Relaxed structures from a DFT study of gaseous WCp(CO); name: carbonyl(cyclopentadienyl)tungsten

They can include metastable forms and fragments. An ion may have rearranged or come apart. Learned potentials proposed many of the starting structures.

The neutral form of WCp(CO) (6 C, 5 H, 1 O and 1 W atoms, sextet), relaxed in ωB97X-D3(BJ):
13
pbc="F F F"
W 0.148 -1.049 0.516
C 0.783 1.231 0.302
C 0.934 0.623 -0.978
C -0.356 0.219 -1.429
C -1.305 0.578 -0.428
C -0.601 1.203 0.642
H 1.584 1.653 0.909
H 1.871 0.498 -1.521
H -0.579 -0.269 -2.378
H -2.381 0.412 -0.477
H -1.044 1.6 1.555
C 0.399 -2.831 1.39
O 0.545 -3.869 1.898

The cation of WCp(CO) (6 C, 5 H, 1 O and 1 W atoms, charge +1, triplet), relaxed in ωB97X-D3(BJ):
13
pbc="F F F"
W 0.694 -1.162 -0.115
C -1.065 0.109 0.123
C 0.066 0.717 0.801
C 1.029 1.066 -0.207
C 0.502 0.719 -1.482
C -0.764 0.101 -1.282
H -2.004 -0.202 0.579
H 0.137 0.95 1.863
H 1.999 1.53 -0.021
H 1.008 0.846 -2.441
H -1.409 -0.303 -2.064
C 0.115 -2.02 1.62
O -0.309 -2.352 2.623

The anion of WCp(CO) (6 C, 5 H, 1 O and 1 W atoms, charge -1, singlet), relaxed in ωB97X-D3(BJ):
13
pbc="F F F"
W -0.53 -1.262 0.165
C 0.464 0.671 0.764
C 0.919 0.31 -0.551
C -0.218 0.363 -1.426
C -1.356 0.805 -0.688
C -0.944 0.939 0.67
H 1.084 0.763 1.655
H 1.945 0.08 -0.834
H -0.202 0.13 -2.491
H -2.364 0.947 -1.076
H -1.585 1.227 1.504
C 0.885 -2.276 0.923
O 1.902 -2.697 1.383
